Relaxed surfaces of Sn2Li4Cd2S7Se (P1)

Miller indices refer to the conventional cell with roughly a = 7.0 Å, b = 8.2 Å, c = 7.8 Å, alpha = 58.0°, beta = 89.5°, gamma = 90.3°. A slab's termination, or an adsorbate's site, needn't be the most stable one. Unless it was free, the lattice is the bulk crystal's, which may come from another functional.

A (010) slab (4 Cd, 8 Li, 14 S, 2 Se and 4 Sn atoms), relaxed in r2SCAN+rVV10 with the first 16 atoms held:
32
Lattice="6.9811 0 0 -0.0028 7.743 0 0 0 26.4195" pbc="T T F"
S 2.248 3.815 10.716
Cd 4.797 4.254 10.825
S 0.955 7.652 10.862
Sn 5.58 0.4 10.999
Li 1.177 2.06 11.995
Li 2.086 5.916 12.023
S 4.514 6.393 12.241
S 5.757 2.447 12.281
Se 2.475 1.588 14.138
S 1.123 5.559 14.198
Li 5.668 5.977 14.378
Li 4.963 2.2 14.524
Sn 1.3 7.587 15.508
S 5.924 0.342 15.601
Cd 2.087 3.751 15.638
S 4.631 4.252 15.81
Se 2.28 6.018 7.067
S 1.255 2.247 7.154
Li 5.901 2.399 7.683
Li 4.676 6.394 7.782
Sn 1.347 4.216 8.522
Cd 1.97 0.385 8.632
S 5.905 4.599 8.622
S 4.596 0.788 8.86
S 2.273 7.239 17.662
Cd 4.911 7.609 17.838
S 0.988 3.427 17.862
Sn 5.548 3.786 17.977
Li 2.306 1.674 18.678
Li 0.969 5.622 18.826
S 4.611 1.996 19.221
S 5.605 5.755 19.351

A (100) slab (4 Cd, 8 Li, 14 S, 2 Se and 4 Sn atoms), relaxed in r2SCAN+rVV10 with the first 16 atoms held:
32
Lattice="7.743 0 0 3.3766 6.9481 0 0 0 26.2988" pbc="T T F"
S 6.847 4.088 10.614
S 1.197 0.751 10.777
Li 4.696 2.954 10.832
Sn 10.289 6.389 10.954
Li 8.583 2.925 11.743
Cd 6.382 6.258 11.739
S 2.941 4.231 11.906
Se 5.169 0.81 12.128
S 8.107 2.704 14.171
S 5.882 6.083 14.283
Cd 2.504 4.12 14.455
Li 4.557 0.42 14.616
Sn 6.358 3.945 15.236
Li 0.781 0.565 15.322
S 4.31 2.662 15.412
S 9.792 6.29 15.575
S 8.016 2.617 7.208
S 5.902 6.037 7.176
Li 4.439 0.271 7.8
Cd 2.237 3.753 8.12
Sn 6.333 3.999 8.232
Li 0.826 0.419 8.276
S 4.356 2.56 8.427
S 9.804 6.172 8.597
S 6.852 4.159 17.59
S 1.16 0.851 17.743
Li 4.677 3.02 17.878
Sn 10.313 6.349 17.959
Cd 6.61 6.559 18.128
Li 8.841 3.126 18.415
S 3.02 4.311 19.011
Se 5.223 0.814 19.171

A (001) slab (4 Cd, 8 Li, 14 S, 2 Se and 4 Sn atoms), relaxed in r2SCAN+rVV10 with the first 16 atoms held:
32
Lattice="6.9811 0 0 -0.0101 8.2062 0 0 0 25.6759" pbc="T T F"
Li 1.159 4.133 10.466
Sn 1.275 8.185 10.459
S 5.907 0.165 10.93
S 5.739 4.096 10.946
Se 2.457 2.067 11.206
S 2.231 6.149 11.272
Cd 4.779 6.291 11.7
Li 4.945 2.066 11.93
Li 2.069 6.161 13.746
Cd 2.069 1.947 13.836
S 4.497 6.23 14.265
S 4.614 2.069 14.351
S 1.105 4.129 14.601
S 0.937 8.068 14.597
Li 5.65 4.199 15.05
Sn 5.57 0.006 15.086
S 4.72 2.101 7.532
S 4.815 6.105 7.649
Li 2.419 2.012 7.817
S 1.05 3.926 8.014
Cd 2.417 5.953 8.042
S 1.22 8.15 8.059
Li 5.701 0.089 8.419
Sn 5.636 4.019 8.493
Li 1.128 0 17.09
Sn 1.183 4.184 17.06
Cd 4.392 2.254 17.446
S 5.624 0.066 17.478
S 5.76 4.282 17.492
S 2.007 2.104 17.916
Li 4.509 6.213 17.899
Se 2.09 6.167 18.193

A (110) slab (6 Cd, 12 Li, 21 S, 3 Se and 6 Sn atoms), relaxed in r2SCAN+rVV10 with the first 24 atoms held:
48
Lattice="7.743 0 0 3.3791 9.8434 0 0 0 30.2898" pbc="T T F"
S 3.473 8.55 11.623
Li 8.924 3.858 12.118
S 7.31 9.568 12.432
Li 5.147 4.461 12.513
Li 9.065 7.906 12.581
S 6.872 2.716 12.795
Li 5.209 8.531 13.244
S 3.039 3.778 13.559
S 5.565 6.314 14.104
Cd 3.493 1.454 14.308
Sn 7.348 1.884 14.983
Se 9.538 7.313 15.015
S 1.354 0.254 15.112
Sn 3.538 5.515 15.159
Cd 7.375 5.98 15.805
S 5.3 1.105 16.017
S 7.839 3.652 16.551
Li 8.926 8.803 17.045
S 3.933 4.67 17.36
Li 5.15 9.406 17.441
Li 5.688 3.008 17.509
S 6.875 7.661 17.722
Li 1.832 3.633 18.172
S 3.042 8.723 18.486
S 2.817 7.803 7.854
Li 8.775 9.283 8.047
Li 4.331 9.577 8.452
S 6.532 8.701 8.643
S 5.553 1.553 9.223
Se 1.651 2.203 9.812
Cd 6.567 6.622 9.956
Sn 2.964 6.828 9.98
Sn 3.58 0.674 10.242
S 4.648 5.126 10.182
Cd 7.279 1.025 10.947
S 8.682 5.99 11.058
S 2.186 1.421 19.068
Cd 3.623 6.416 19.161
Sn 7.301 6.737 19.899
Se 6.231 2.428 20.042
Sn 7.927 0.561 20.169
Cd 4.273 0.81 20.227
S 9.225 5.372 20.22
S 5.327 5.828 20.897
S 7.721 8.541 21.503
Li 9.911 7.616 21.642
Li 5.49 7.922 22.108
S 3.695 9.373 22.274

A (100) slab (6 Cd, 12 Li, 21 S, 3 Se and 6 Sn atoms), relaxed in r2SCAN+rVV10 with the first 16 atoms held:
48
Lattice="7.743 0 0 3.3766 6.9481 0 0 0 33.2799" pbc="T T F"
S 8.107 2.704 14.171
S 5.882 6.083 14.283
Cd 2.504 4.12 14.455
Li 4.557 0.42 14.616
Sn 6.358 3.945 15.236
Li 0.781 0.565 15.322
S 4.31 2.662 15.412
S 9.792 6.29 15.575
S 6.849 4.079 17.595
S 1.199 0.743 17.758
Li 4.698 2.946 17.813
Sn 10.291 6.38 17.935
Li 8.585 2.916 18.725
Cd 6.385 6.249 18.72
S 2.943 4.223 18.887
Se 5.171 0.801 19.109
S 8.031 2.647 7.216
S 5.9 6.056 7.177
Li 4.441 0.292 7.787
Cd 2.243 3.78 8.157
Sn 6.336 4.019 8.232
Li 0.82 0.439 8.268
S 4.362 2.576 8.432
S 9.799 6.202 8.611
S 6.851 4.111 10.616
S 1.206 0.781 10.764
Li 4.732 2.96 10.834
Sn 10.295 6.435 10.966
Cd 6.379 6.267 11.734
Li 8.553 2.938 11.765
S 2.932 4.25 11.886
Se 5.165 0.83 12.147
S 8.117 2.67 21.133
S 5.895 6.048 21.28
Cd 2.513 4.107 21.443
Li 4.591 0.396 21.561
Sn 6.352 3.881 22.197
Li 0.739 0.531 22.284
S 4.301 2.619 22.417
S 9.776 6.254 22.588
S 6.869 4.117 24.548
S 1.176 0.818 24.707
Li 4.701 2.991 24.881
Sn 10.332 6.322 24.966
Cd 6.633 6.521 25.068
Li 8.857 3.093 25.389
S 3.035 4.278 26.008
Se 5.224 0.775 26.164

A (010) slab (6 Cd, 12 Li, 21 S, 3 Se and 6 Sn atoms), relaxed in r2SCAN+rVV10 with the first 20 atoms held:
48
Lattice="6.9811 0 0 -0.0028 7.743 0 0 0 33.3676" pbc="T T F"
S 4.514 6.393 12.241
S 5.757 2.447 12.281
Se 2.475 1.588 14.138
S 1.123 5.559 14.198
Li 5.668 5.977 14.378
Li 4.963 2.2 14.524
Sn 1.3 7.587 15.508
S 5.924 0.342 15.601
Cd 2.087 3.751 15.638
S 4.631 4.252 15.81
S 2.255 7.192 17.665
S 0.965 3.286 17.81
Cd 4.804 7.63 17.773
Sn 5.587 3.776 17.947
Li 1.184 5.437 18.943
Li 2.096 1.55 18.971
S 4.524 2.026 19.189
S 5.764 5.824 19.23
S 1.133 1.193 21.146
Se 2.482 4.964 21.086
Se 2.252 6.066 7.027
S 1.252 2.282 7.125
Li 5.901 2.394 7.689
Li 4.649 6.402 7.778
Sn 1.325 4.261 8.48
Cd 1.976 0.429 8.607
S 5.881 4.603 8.611
S 4.602 0.784 8.878
S 2.228 3.877 10.674
Cd 4.782 4.254 10.825
S 0.972 7.687 10.841
Sn 5.596 0.392 11.018
Li 1.191 2.102 11.973
Li 2.079 5.942 12.015
Li 5.674 1.603 21.336
Li 4.977 5.555 21.48
Sn 1.299 3.223 22.442
S 5.923 3.7 22.577
Cd 2.124 7.137 22.594
S 4.67 7.605 22.743
S 2.279 2.869 24.597
Cd 4.91 3.225 24.81
S 1.01 6.803 24.811
Sn 5.568 7.147 24.922
Li 2.319 5.042 25.619
Li 0.978 1.257 25.77
S 4.623 5.366 26.174
S 5.614 1.366 26.307

A (001) slab (6 Cd, 12 Li, 21 S, 3 Se and 6 Sn atoms), relaxed in r2SCAN+rVV10 with the first 19 atoms held:
48
Lattice="6.9811 0 0 -0.0101 8.2062 0 0 0 32.2318" pbc="T T F"
Li 4.945 2.066 11.93
Li 2.069 6.161 13.746
Cd 2.069 1.947 13.836
S 4.497 6.23 14.265
S 4.614 2.069 14.351
S 1.105 4.129 14.601
S 0.937 8.068 14.597
Li 5.65 4.199 15.05
Sn 5.57 0.006 15.086
Li 1.166 0.046 17.022
Sn 1.283 4.099 17.015
S 5.747 0.01 17.502
S 5.904 4.285 17.486
S 2.238 2.063 17.828
Se 2.455 6.187 17.762
Cd 4.787 2.205 18.256
Li 4.943 6.186 18.486
Li 2.076 2.074 20.302
Cd 2.067 6.067 20.392
S 4.702 2.089 7.509
S 4.781 6.097 7.63
Li 2.397 2.003 7.776
S 1.042 3.924 8.02
Cd 2.396 5.968 8.142
S 1.194 8.164 8.106
Li 5.693 0.073 8.377
Sn 5.625 4.014 8.446
Sn 1.214 0.012 10.514
Li 1.093 4.091 10.491
S 5.838 0.156 10.909
S 5.713 4.07 10.911
Se 2.447 2.074 11.222
S 2.23 6.149 11.218
Cd 4.808 6.245 11.702
S 4.535 2.083 20.794
S 4.64 6.131 20.938
S 1.195 0.048 21.227
S 1.037 3.961 21.209
Li 5.766 0.1 21.565
Sn 5.653 4.036 21.588
Sn 1.217 0.068 23.693
Li 1.137 4.099 23.719
Cd 4.422 6.311 23.916
S 5.783 0.154 24.026
S 5.64 4.115 23.987
Li 4.538 2.077 24.512
S 2.055 6.195 24.517
Se 2.115 2.056 24.822
